Relaxed structures from a DFT study of a Ge dangling bond (backed by two Ge and one O) near the interface of Al2O3 on Ge(001)

They can include metastable forms and reference structures, such as a clean host or a free molecule. Learned potentials proposed many of the starting structures, and made any amorphous part.

A reaction's end (Al52Ge96H5O90, net moment 1 μB), relaxed in r2SCAN:
243
Lattice="11.3521 0 0 0 11.3521 0 0.9681 0.4424 29.8057" pbc="T T T"
O 8.526 8.725 0.09
Ge 4.962 10.443 0.388
Ge 4.384 4.23 0.498
Ge 2.057 1.958 0.572
Ge 7.451 1.36 0.664
Ge 10.612 4.874 0.745
Ge 1.087 6.552 0.813
Ge 7.47 7.418 0.836
Ge 9.881 9.687 0.883
Ge 3.357 0.285 1.916
Ge 5.958 2.894 1.901
Ge 0.301 3.037 1.952
Ge 3.073 5.734 1.977
Ge 5.829 8.733 2.016
Ge 8.856 5.833 2.108
Ge 0.234 8.46 2.1
Ge 8.776 0.054 2.187
Ge 1.749 10.114 3.242
Ge 10.281 1.544 3.399
Ge 7.336 4.375 3.357
Ge 4.467 7.215 3.375
Ge 4.63 1.581 3.515
Ge 1.758 4.306 3.491
Ge 7.339 9.989 3.542
Ge 10.184 7.211 3.639
Ge 0.354 0.122 4.794
Ge 8.796 2.96 4.79
Ge 5.939 5.811 4.796
Ge 3.083 8.671 4.779
Ge 5.985 0.117 4.915
Ge 3.162 2.94 4.922
Ge 0.316 5.741 4.895
Ge 8.775 8.638 4.985
Ge 1.73 1.511 6.297
Ge 7.416 1.551 6.285
Ge 10.212 4.348 6.265
Ge 4.561 4.408 6.282
Ge 1.699 7.239 6.259
Ge 7.343 7.184 6.307
Ge 4.52 10.043 6.253
Ge 10.251 10.096 6.272
Ge 8.838 0.147 7.705
Ge 0.278 2.942 7.682
Ge 5.978 2.974 7.687
Ge 3.132 5.826 7.68
Ge 8.805 5.774 7.685
Ge 0.276 8.639 7.686
Ge 5.935 8.641 7.685
Ge 3.141 11.446 7.703
Ge 4.561 1.535 9.111
Ge 10.238 1.553 9.135
Ge 1.703 4.386 9.092
Ge 7.408 4.366 9.108
Ge 4.535 7.234 9.107
Ge 10.206 7.21 9.118
Ge 1.703 10.047 9.093
Ge 7.383 10.062 9.096
Ge 3.091 2.927 10.513
Ge 8.806 2.955 10.543
Ge 5.988 5.816 10.468
Ge 11.649 5.803 10.542
Ge 3.099 8.635 10.504
Ge 8.782 8.637 10.533
Ge 6.007 11.502 10.546
Ge 11.674 11.482 10.506
Ge 4.56 4.385 11.819
Ge 4.51 10.071 11.877
Ge 10.226 10.104 11.886
Ge 1.686 1.514 12.007
Ge 7.435 1.553 12.018
Ge 10.252 4.339 11.954
Ge 7.347 7.205 11.957
Ge 1.697 7.263 11.972
Ge 5.933 3.035 13.306
Ge 3.174 5.771 13.252
Ge 8.827 5.774 13.324
Ge 5.869 8.662 13.304
Ge 11.622 8.759 13.351
Ge 3.141 11.427 13.394
Ge 8.95 11.506 13.417
Ge 11.553 2.858 13.459
Ge 1.803 4.308 14.636
Ge 7.353 10.085 14.604
Ge 4.652 1.487 14.725
Ge 10.193 7.299 14.684
Ge 7.449 4.321 14.772
Ge 4.47 7.203 14.752
Ge 1.638 10.151 14.915
Ge 10.123 1.622 15.149
Ge 11.765 5.875 15.83
Ge 6.451 0.49 15.981
Ge 6.26 6.057 15.982
Ge 8.56 8.573 16.025
Ge 3.11 2.789 16.097
Ge 2.774 8.359 16.149
Ge 7.929 2.473 16.368
Ge 0.567 0.438 16.563
O 7.466 7.236 16.67
O 1.492 7.058 16.823
H 11.041 5.183 16.998
O 1.77 1.907 17.083
O 6.373 3.136 17.369
O 9.106 9.498 17.375
H 5.944 11.522 17.375
O 3.582 9.129 17.459
O 3.581 3.549 17.639
O 5.772 5.849 17.711
O 8.703 2.325 18.052
O 11.71 10.999 18.082
O 6.477 9.154 18.187
Al 5.245 4.224 18.387
Al 6.599 7.348 18.536
Al 1.842 3.144 18.564
Al 0.993 6.759 18.587
Al 4.784 9.178 18.68
O 1.684 5.087 18.806
Al 7.046 2.412 18.973
O 11.411 3.057 18.972
Al 8.348 9.37 18.981
O 5.772 1.279 19.218
O 1.273 8.327 19.19
O 10.751 6.208 19.327
O 8.138 7.575 19.385
Al 11.698 9.78 19.38
Al 9.867 2.219 19.526
O 5.058 7.679 19.566
O 6.607 3.956 19.72
O 4.364 4.777 19.818
O 10.062 9.164 19.831
O 4.454 10.393 19.921
Al 11.202 4.578 20.026
O 7.704 10.655 20.038
O 2.491 3.007 20.217
Al 6.02 11.292 20.214
O 8.104 1.887 20.342
Al 2.709 4.923 20.328
Al 9.785 7.435 20.322
O 10.262 0.693 20.542
O 9.768 3.738 20.673
O 1.357 10.699 20.692
Al 5.623 4.429 21.125
O 2.956 6.574 21.076
Al 3.094 10.476 21.083
O 1.06 4.964 21.282
Al 4.525 7.498 21.257
Al 8.545 11.663 21.34
Al 11.616 0.444 21.645
Al 8.408 3.119 21.6
O 5.653 6.127 21.691
O 11.171 7.382 21.717
O 8.777 6.975 21.811
Al 2.721 2.392 21.867
Al 1.399 6.613 21.923
O 3.446 0.654 22.011
O 3.51 8.99 22.001
O 6.263 11.523 21.988
O 4.562 3.305 22.052
O 6.242 8.515 22.104
O 0.962 1.9 22.316
O 7.26 4.214 22.327
Al 7.073 6.982 22.273
O 8.827 1.668 22.565
O 8.497 10.336 22.669
Al 4.905 0.602 23.056
Al 10.039 7.106 23.05
Al 6.757 9.869 23.108
O 11.267 10.889 23.149
O 2.573 3.255 23.495
O 1.732 6.704 23.585
Al 4.297 3.468 23.801
Al 3.848 9.067 23.758
O 7.395 6.444 23.944
O 5.107 10.379 23.865
Al 0.892 2.701 24.043
Al 9.754 10.248 23.961
Al 7.114 4.59 24.086
O 10.393 5.793 24.226
O 10.001 8.458 24.174
O 4.835 1.837 24.301
Al 8.876 1.833 24.276
O 10.301 2.899 24.424
O 4.438 7.604 24.397
O 5.304 4.781 24.512
O 7.387 2.764 24.555
O 2.585 10.024 24.635
Al 1.042 10.913 24.553
Al 12.141 5.932 24.725
O 7.136 9.119 24.836
O 1.311 1.237 25.042
O 9.034 11.566 24.991
O 0.872 4.247 25.191
Al 9.946 4.409 25.388
Al 4.899 6.338 25.441
Al 7.642 7.465 25.37
O 11.225 10.063 25.588
O 8.166 4.719 25.658
Al 10.717 8.257 25.938
Al 5.181 1.48 26.041
O 12.027 6.993 26.139
O 6.584 11.735 26.172
Al 7.323 3.245 26.307
Al 6.425 9.978 26.273
O 3.712 0.601 26.435
O 9.045 7.633 26.407
Al 3.246 10.166 26.359
O 6.342 6.874 26.471
Al 2.106 1.451 26.737
O 2.755 3.108 26.688
O 3.765 5.888 26.729
Al 8.403 11.667 26.728
O 5.674 3.005 26.778
O 8.513 2.138 26.908
Al 0.902 3.854 26.971
O 2.769 8.526 26.962
O 4.885 9.631 26.97
O 10.44 4.064 27.054
O 1.696 10.987 27.232
Al 2.146 6.86 27.279
O 7.916 9.953 27.326
Al 11.27 10.56 27.442
O 11.922 2.172 27.471
Al 3.442 4.369 27.64
O 9.988 11.732 27.584
O 10.709 8.897 27.657
Al 10.134 2.27 27.764
O 1.761 5.114 27.88
Al 8.981 8.653 27.951
Al 6.402 6.811 28.28
Al 3.928 8.65 28.407
H 4.828 1.122 28.598
H 5.388 1.615 28.571
O 6.22 5.182 28.886
O 8.012 7.434 28.903
O 2.557 7.375 28.982
Al 2.14 11.051 29.001
O 2.521 1.387 29.051
O 5.272 7.805 29.062
H 10.983 5.021 29.189
O 11.788 10.736 29.31
O 9.575 2.566 29.426
O 3.93 3.786 29.39
O 3.398 10.001 29.407
O 7.339 0.579 29.708

A reaction's end (Al52Ge96H5O90, net moment 1 μB), relaxed in r2SCAN:
243
Lattice="11.3521 0 0 0 11.3521 0 0.9681 0.4424 29.8057" pbc="T T T"
O 8.503 8.731 0.089
Ge 4.397 4.218 0.495
Ge 7.477 1.435 0.599
Ge 2.067 1.953 0.584
Ge 10.591 4.874 0.739
Ge 1.075 6.541 0.819
Ge 7.399 7.469 0.839
Ge 9.871 9.681 0.88
Ge 3.442 0.238 1.854
Ge 5.985 2.908 1.905
Ge 0.281 3.029 1.957
Ge 3.073 5.717 1.973
Ge 8.726 0.046 2.143
Ge 8.828 5.851 2.104
Ge 0.228 8.45 2.1
Ge 5.755 8.734 2.106
Ge 1.791 10.078 3.208
Ge 10.26 1.509 3.372
Ge 7.349 4.373 3.372
Ge 4.472 7.147 3.424
Ge 4.66 1.551 3.487
Ge 1.754 4.287 3.485
Ge 10.182 7.199 3.639
Ge 7.333 9.974 3.55
Ge 0.372 0.099 4.757
Ge 8.808 2.938 4.791
Ge 5.952 5.763 4.842
Ge 3.085 8.633 4.79
Ge 5.998 0.106 4.929
Ge 3.17 2.902 4.896
Ge 0.319 5.725 4.897
Ge 8.783 8.623 4.995
Ge 1.732 1.488 6.28
Ge 7.426 1.54 6.294
Ge 10.217 4.33 6.265
Ge 4.557 4.357 6.294
Ge 1.696 7.217 6.27
Ge 7.347 7.172 6.318
Ge 4.523 10.024 6.251
Ge 10.271 10.081 6.263
Ge 8.854 0.13 7.703
Ge 0.287 2.923 7.679
Ge 5.983 2.944 7.706
Ge 3.134 5.796 7.681
Ge 8.812 5.755 7.692
Ge 0.279 8.62 7.696
Ge 5.937 8.627 7.694
Ge 3.14 11.426 7.699
Ge 4.561 1.507 9.12
Ge 10.246 1.538 9.137
Ge 7.411 4.35 9.115
Ge 1.706 4.365 9.098
Ge 4.537 7.212 9.107
Ge 10.209 7.192 9.126
Ge 1.707 10.03 9.098
Ge 7.393 10.046 9.097
Ge 3.095 2.907 10.52
Ge 8.812 2.939 10.547
Ge 5.992 5.8 10.475
Ge 11.654 5.783 10.549
Ge 3.104 8.615 10.507
Ge 8.785 8.62 10.54
Ge 11.679 11.466 10.512
Ge 6.013 11.48 10.553
Ge 4.563 4.368 11.825
Ge 4.515 10.05 11.882
Ge 10.23 10.089 11.891
Ge 1.69 1.497 12.015
Ge 7.439 1.537 12.022
Ge 10.255 4.322 11.961
Ge 1.701 7.247 11.978
Ge 7.351 7.189 11.965
Ge 5.938 3.02 13.314
Ge 3.178 5.755 13.258
Ge 8.831 5.759 13.331
Ge 5.872 8.645 13.313
Ge 11.626 8.744 13.357
Ge 3.146 11.409 13.399
Ge 8.953 11.491 13.424
Ge 11.557 2.841 13.467
Ge 1.805 4.294 14.643
Ge 7.355 10.072 14.61
Ge 4.654 1.472 14.731
Ge 10.195 7.286 14.691
Ge 7.453 4.306 14.781
Ge 4.473 7.187 14.759
Ge 1.641 10.137 14.921
Ge 10.125 1.608 15.158
Ge 11.767 5.862 15.836
Ge 6.452 0.476 15.989
Ge 6.263 6.044 15.99
Ge 8.562 8.562 16.033
Ge 3.112 2.776 16.105
Ge 2.776 8.345 16.156
Ge 7.929 2.46 16.381
Ge 0.571 0.426 16.571
O 7.469 7.225 16.677
O 1.493 7.046 16.83
H 11.044 5.17 17.005
O 1.772 1.897 17.091
O 6.377 3.125 17.378
O 9.107 9.489 17.382
H 5.941 11.509 17.382
O 3.586 9.115 17.465
O 3.585 3.539 17.645
O 5.776 5.838 17.719
O 8.705 2.312 18.064
O 11.715 10.987 18.089
O 6.48 9.144 18.195
Al 5.248 4.214 18.396
Al 6.601 7.337 18.545
Al 1.843 3.136 18.572
Al 0.994 6.747 18.594
Al 4.785 9.167 18.687
O 1.688 5.077 18.814
Al 7.05 2.403 18.986
O 11.412 3.048 18.982
Al 8.351 9.361 18.989
O 5.776 1.269 19.225
O 1.276 8.315 19.197
O 10.753 6.197 19.334
O 8.14 7.565 19.392
Al 11.701 9.768 19.389
Al 9.868 2.209 19.539
O 5.06 7.668 19.575
O 6.61 3.948 19.727
O 4.366 4.766 19.827
O 10.064 9.153 19.836
O 4.455 10.384 19.926
Al 11.203 4.568 20.037
O 7.707 10.646 20.048
O 2.494 2.998 20.223
Al 6.022 11.282 20.221
Al 2.711 4.915 20.337
Al 9.787 7.425 20.329
O 8.106 1.88 20.357
O 10.26 0.684 20.554
O 9.771 3.727 20.687
O 1.358 10.688 20.699
Al 5.627 4.417 21.134
O 2.96 6.565 21.086
Al 3.096 10.467 21.09
O 1.062 4.958 21.289
Al 4.53 7.489 21.267
Al 8.544 11.656 21.355
Al 8.413 3.108 21.618
Al 11.615 0.433 21.654
O 5.656 6.116 21.698
O 11.171 7.375 21.721
O 8.779 6.967 21.819
Al 2.723 2.378 21.87
Al 1.4 6.61 21.928
O 3.449 0.643 22.018
O 3.514 8.982 22.006
O 6.265 11.513 21.995
O 4.572 3.288 22.059
O 6.244 8.504 22.108
O 0.961 1.892 22.316
O 7.264 4.203 22.34
Al 7.075 6.97 22.281
O 8.823 1.659 22.586
O 8.499 10.33 22.683
Al 4.909 0.594 23.065
Al 10.041 7.102 23.058
Al 6.761 9.858 23.111
O 11.264 10.879 23.157
O 2.576 3.245 23.49
O 1.723 6.713 23.591
Al 4.298 3.456 23.806
Al 3.85 9.058 23.764
O 5.112 10.37 23.873
Al 0.892 2.698 24.04
O 7.395 6.431 23.951
Al 9.752 10.244 23.983
Al 7.112 4.578 24.1
O 10.392 5.787 24.235
O 9.999 8.45 24.186
O 4.835 1.827 24.312
Al 8.872 1.829 24.301
O 10.299 2.901 24.432
O 4.439 7.59 24.389
O 5.303 4.767 24.524
O 7.377 2.758 24.578
O 2.587 10.014 24.639
Al 1.043 10.901 24.556
Al 12.14 5.928 24.73
O 7.144 9.106 24.834
O 1.316 1.228 25.03
O 9.032 11.562 25.015
O 0.892 4.242 25.181
Al 9.937 4.408 25.396
Al 4.9 6.331 25.441
Al 7.646 7.452 25.376
O 11.221 10.058 25.593
O 8.159 4.715 25.675
Al 10.717 8.246 25.949
Al 5.18 1.475 26.054
O 12.028 6.979 26.151
O 6.587 11.735 26.189
Al 7.314 3.241 26.334
Al 6.433 9.974 26.261
O 3.713 0.59 26.438
O 9.045 7.619 26.42
Al 3.25 10.154 26.363
O 6.341 6.867 26.47
Al 2.109 1.446 26.716
O 2.773 3.097 26.668
O 3.776 5.877 26.734
O 5.665 2.983 26.823
Al 8.403 11.68 26.767
O 8.539 2.157 26.905
Al 0.923 3.855 26.959
O 2.771 8.514 26.961
O 4.892 9.613 26.953
O 10.463 4.079 27.052
O 1.691 10.986 27.228
Al 2.151 6.843 27.286
O 7.923 9.952 27.321
O 11.938 2.173 27.449
Al 11.266 10.558 27.445
Al 3.473 4.343 27.632
O 9.997 11.742 27.605
O 10.704 8.895 27.664
Al 10.16 2.286 27.762
O 1.788 5.095 27.888
Al 8.975 8.65 27.955
Al 6.385 6.797 28.275
Al 3.91 8.641 28.415
H 4.961 0.865 28.538
O 6.241 5.165 28.885
O 7.976 7.455 28.909
O 2.518 7.394 28.988
Al 2.134 11.06 28.994
O 2.51 1.396 29.065
O 5.225 7.751 29.059
H 10.984 5.039 29.171
O 11.79 10.723 29.313
O 7.382 0.856 29.418
O 9.676 2.628 29.439
O 3.955 3.757 29.389
O 3.41 10.028 29.384
H 6.047 9.994 29.383
Ge 5.738 11.455 29.593

A reaction's end (Al52Ge96H5O90, net moment 1 μB), relaxed in HSE06:
243
Lattice="11.3521 0 0 0 11.3521 0 0.9681 0.4424 29.8057" pbc="T T T"
O 8.536 8.723 0.09
Ge 4.942 10.447 0.418
Ge 4.372 4.234 0.503
Ge 2.049 1.963 0.577
Ge 7.436 1.363 0.659
Ge 10.616 4.879 0.76
Ge 1.089 6.561 0.815
Ge 7.475 7.428 0.826
Ge 9.882 9.689 0.873
Ge 3.341 0.295 1.931
Ge 5.953 2.9 1.904
Ge 0.307 3.045 1.969
Ge 3.071 5.739 1.984
Ge 5.836 8.735 2.026
Ge 8.852 5.842 2.11
Ge 0.233 8.469 2.102
Ge 8.779 0.062 2.177
Ge 1.746 10.117 3.251
Ge 10.281 1.547 3.402
Ge 7.334 4.379 3.359
Ge 4.471 7.218 3.381
Ge 4.629 1.588 3.522
Ge 1.76 4.316 3.502
Ge 7.346 9.997 3.543
Ge 10.183 7.217 3.641
Ge 0.353 0.126 4.801
Ge 8.796 2.965 4.791
Ge 5.94 5.815 4.802
Ge 3.085 8.675 4.782
Ge 5.988 0.122 4.917
Ge 3.165 2.946 4.932
Ge 0.315 5.749 4.9
Ge 8.776 8.646 4.99
Ge 1.731 1.515 6.302
Ge 7.418 1.556 6.289
Ge 4.565 4.413 6.291
Ge 10.212 4.352 6.268
Ge 1.702 7.243 6.264
Ge 7.345 7.189 6.311
Ge 4.523 10.047 6.255
Ge 10.254 10.1 6.279
Ge 8.839 0.15 7.71
Ge 0.279 2.948 7.686
Ge 5.981 2.977 7.693
Ge 3.133 5.83 7.686
Ge 8.807 5.778 7.689
Ge 0.279 8.642 7.693
Ge 5.937 8.646 7.69
Ge 3.145 11.45 7.706
Ge 4.563 1.538 9.117
Ge 10.239 1.558 9.139
Ge 1.704 4.39 9.098
Ge 7.411 4.37 9.114
Ge 4.536 7.239 9.113
Ge 10.208 7.213 9.123
Ge 1.707 10.051 9.098
Ge 7.385 10.065 9.102
Ge 3.092 2.93 10.519
Ge 8.807 2.959 10.549
Ge 5.99 5.82 10.472
Ge 11.65 5.806 10.549
Ge 3.1 8.637 10.512
Ge 8.784 8.638 10.54
Ge 11.677 11.488 10.508
Ge 6.01 11.506 10.553
Ge 4.562 4.389 11.823
Ge 4.513 10.073 11.882
Ge 10.23 10.108 11.887
Ge 1.687 1.517 12.013
Ge 7.438 1.556 12.026
Ge 10.255 4.34 11.96
Ge 7.35 7.206 11.965
Ge 1.697 7.266 11.982
Ge 5.934 3.04 13.312
Ge 3.175 5.771 13.257
Ge 8.831 5.774 13.332
Ge 5.869 8.662 13.31
Ge 11.624 8.766 13.359
Ge 3.144 11.43 13.397
Ge 8.957 11.509 13.42
Ge 11.552 2.857 13.465
Ge 1.799 4.309 14.642
Ge 7.357 10.089 14.601
Ge 4.649 1.495 14.727
Ge 10.19 7.307 14.69
Ge 7.449 4.322 14.78
Ge 4.472 7.201 14.756
Ge 1.649 10.151 14.921
Ge 10.126 1.617 15.157
Ge 11.771 5.89 15.836
Ge 6.455 0.499 15.973
Ge 6.261 6.059 15.995
Ge 8.552 8.575 16.034
Ge 3.102 2.788 16.106
Ge 2.782 8.356 16.158
Ge 7.93 2.478 16.374
Ge 0.576 0.435 16.563
O 7.456 7.247 16.67
O 1.506 7.062 16.821
H 11.05 5.212 17.015
O 1.767 1.905 17.082
O 6.374 3.138 17.374
O 9.099 9.494 17.381
H 5.952 11.511 17.364
O 3.598 9.118 17.462
O 3.577 3.543 17.643
O 5.785 5.846 17.72
O 8.704 2.335 18.048
O 11.713 10.988 18.072
O 6.481 9.155 18.204
Al 5.25 4.22 18.394
Al 6.603 7.351 18.543
Al 1.842 3.146 18.569
Al 0.99 6.754 18.585
Al 4.788 9.175 18.687
O 1.685 5.086 18.803
Al 7.047 2.402 18.969
O 11.411 3.059 18.973
Al 8.355 9.363 18.988
O 5.793 1.251 19.203
O 1.264 8.321 19.18
O 10.751 6.202 19.326
O 8.143 7.57 19.386
Al 11.699 9.776 19.374
Al 9.866 2.223 19.529
O 5.062 7.677 19.57
O 6.595 3.936 19.728
O 4.363 4.777 19.819
O 10.067 9.156 19.83
O 4.459 10.388 19.926
Al 11.202 4.575 20.023
O 7.718 10.648 20.047
O 2.491 3.009 20.22
Al 6.033 11.278 20.213
O 8.112 1.882 20.335
Al 2.707 4.922 20.324
Al 9.789 7.43 20.324
O 10.272 0.699 20.545
O 9.765 3.737 20.667
O 1.363 10.692 20.689
Al 5.618 4.427 21.128
O 2.952 6.572 21.074
Al 3.1 10.472 21.086
O 1.061 4.96 21.272
Al 4.523 7.493 21.256
Al 8.557 11.663 21.337
Al 11.627 0.441 21.643
Al 8.402 3.118 21.591
O 5.651 6.126 21.69
O 11.166 7.368 21.714
O 8.776 6.977 21.814
Al 2.727 2.391 21.869
Al 1.394 6.603 21.919
O 3.451 0.652 22.007
O 3.516 8.986 22.004
O 6.261 11.51 21.986
O 4.559 3.304 22.053
O 6.243 8.507 22.109
O 0.974 1.893 22.317
O 7.26 4.218 22.318
Al 7.072 6.977 22.274
O 8.823 1.672 22.557
O 8.501 10.337 22.665
Al 10.038 7.102 23.05
Al 4.906 0.593 23.052
Al 6.76 9.867 23.1
O 11.279 10.886 23.146
O 2.578 3.247 23.497
O 1.717 6.693 23.578
Al 4.301 3.458 23.8
Al 3.857 9.062 23.761
O 7.391 6.439 23.943
Al 9.763 10.245 23.947
O 5.112 10.374 23.862
Al 0.897 2.696 24.04
Al 7.111 4.587 24.078
O 10.389 5.792 24.228
O 10.008 8.458 24.167
O 4.836 1.826 24.295
Al 8.881 1.833 24.269
O 10.307 2.895 24.409
O 4.428 7.596 24.404
O 7.387 2.762 24.528
O 5.301 4.773 24.514
O 2.593 10.026 24.634
Al 1.048 10.911 24.554
Al 12.133 5.932 24.726
O 7.133 9.111 24.828
O 1.313 1.236 25.039
O 9.044 11.56 24.971
O 0.868 4.245 25.184
Al 9.946 4.397 25.376
Al 4.893 6.331 25.445
Al 7.632 7.46 25.367
O 8.167 4.705 25.641
O 11.23 10.059 25.582
Al 10.712 8.257 25.928
Al 5.186 1.469 26.036
O 12.028 7 26.132
O 6.589 11.727 26.152
Al 7.328 3.228 26.277
Al 6.421 9.974 26.257
O 3.708 0.608 26.438
O 9.038 7.632 26.396
Al 3.246 10.172 26.357
O 6.337 6.87 26.471
Al 2.099 1.456 26.732
O 2.742 3.114 26.704
O 3.758 5.887 26.735
Al 8.41 11.656 26.698
O 5.695 2.979 26.77
O 8.531 2.126 26.851
Al 0.892 3.853 26.964
O 10.434 4.06 27.043
O 2.765 8.534 26.966
O 4.881 9.635 26.952
O 1.691 10.994 27.224
Al 2.141 6.869 27.278
O 7.912 9.954 27.309
Al 11.266 10.558 27.432
O 11.913 2.173 27.461
O 10.695 8.899 27.643
O 9.983 11.726 27.573
Al 10.126 2.264 27.746
Al 3.41 4.383 27.654
O 1.741 5.125 27.874
Al 8.971 8.653 27.933
Al 6.393 6.82 28.28
Al 3.922 8.658 28.402
H 4.8 1.118 28.603
H 5.384 1.584 28.586
O 6.209 5.202 28.905
O 8.005 7.448 28.902
O 2.555 7.375 28.983
Al 2.134 11.056 28.991
O 2.496 1.391 29.069
O 5.268 7.822 29.052
H 10.991 5.011 29.204
O 11.786 10.724 29.298
O 9.532 2.56 29.393
O 3.917 3.791 29.4
O 3.396 10.013 29.393
O 7.303 0.592 29.739
